Relaxed point defects in SnZr3O8 (P2)

Each is one defect in a periodic cell, named by the atoms that it adds and removes. Nearby atoms may have rearranged, and its site needn't be the most stable one. Unless it was free, the lattice is the bulk crystal's, which may come from another functional.

O in place of one Sn atom (O65Sn7Zr24, charge +2, atomic moments summing to 1.7 μB), loosely relaxed in r2SCAN:
96
Lattice="0 11.4078 0 -9.9137 5.7039 0.0474 -0.1068 5.7039 10.4425" pbc="T T T"
Sn -4.986 6.781 0.027
Zr -2.382 9.776 0.016
Sn -4.961 12.479 0.029
Zr -2.489 4.119 0.134
O -9.046 8.032 0.718
O -3.606 13.743 0.877
O -3.882 5.245 1.044
O -3.744 8.067 0.979
O -8.821 10.875 0.985
O -3.889 10.874 0.953
O -8.634 13.755 0.966
O -8.951 16.146 1.043
O -1.225 6.218 1.592
O -6.242 6.266 1.608
O -6.135 11.964 1.638
O -1.41 3.415 1.733
O -1.441 9.038 1.704
O -6.536 9.093 1.695
O -1.468 11.615 1.656
O -6.353 14.824 1.682
Zr -2.575 7.433 2.577
Zr -5.025 10.24 2.599
Zr -2.57 13.184 2.6
Zr -5.065 4.614 2.669
Zr -9.932 10.332 2.68
Zr -7.407 13.184 2.666
Zr -7.399 7.428 2.808
Zr -0.116 10.145 2.754
O -8.544 9.112 3.53
O -3.919 11.989 3.517
O -3.646 14.84 3.51
O -8.977 17.709 3.454
O -3.929 6.3 3.597
O -3.628 9.127 3.573
O -8.825 12.005 3.567
O -8.522 14.801 3.62
O -1.306 8.016 4.249
O -1.175 5.161 4.281
O -6.128 10.829 4.28
O -6.261 13.703 4.332
O -1.386 13.668 4.275
O -6.218 16.63 4.278
O -6.27 7.979 4.36
O -1.196 10.818 4.388
Sn -9.928 12.428 5.241
Sn -4.978 12.376 5.235
Sn -0.072 12.418 5.2
Zr -2.521 15.277 5.207
Sn -4.973 6.691 5.295
Zr -2.527 9.518 5.28
Zr -7.498 9.646 5.301
Zr -7.46 15.304 5.31
O -3.678 13.655 6.15
O -8.603 19.351 6.107
O -8.858 10.843 6.204
O -3.868 10.803 6.181
O -8.598 13.666 6.181
O -3.868 16.523 6.182
O -8.842 16.563 6.176
O -3.623 7.898 6.251
O -1.087 6.358 6.877
O -6.089 11.976 6.918
O -1.139 12.045 6.922
O -1.447 14.828 6.89
O -6.139 17.675 6.9
O -6.373 9.144 6.956
O -1.426 9.094 7.009
O -6.354 14.814 6.972
Zr -7.506 18.859 7.84
Zr -0.155 4.633 7.884
Zr -2.471 7.376 7.931
Zr -4.931 10.263 7.876
Zr -7.441 13.159 7.855
Zr -2.54 13.196 7.874
Zr -4.977 16.015 7.864
Zr -9.99 16.059 7.864
O -8.58 14.838 8.732
O -8.609 20.517 8.731
O -3.46 9.141 8.831
O -3.632 14.858 8.804
O -3.977 17.76 8.793
O -8.612 11.718 8.901
O -3.882 11.99 8.858
O -8.815 17.676 8.883
O -1.472 16.711 9.23
O -6.108 10.879 9.489
O -1.222 10.909 9.479
O -1.361 13.8 9.538
O -6.174 16.617 9.492
O -6.354 19.453 9.539
O -6.41 13.742 9.583
O -1.008 8.129 9.687
O -0.126 7.336 10.397
Sn -0.123 12.454 10.438
Zr -7.531 15.471 10.379
Zr -7.506 21.08 10.379
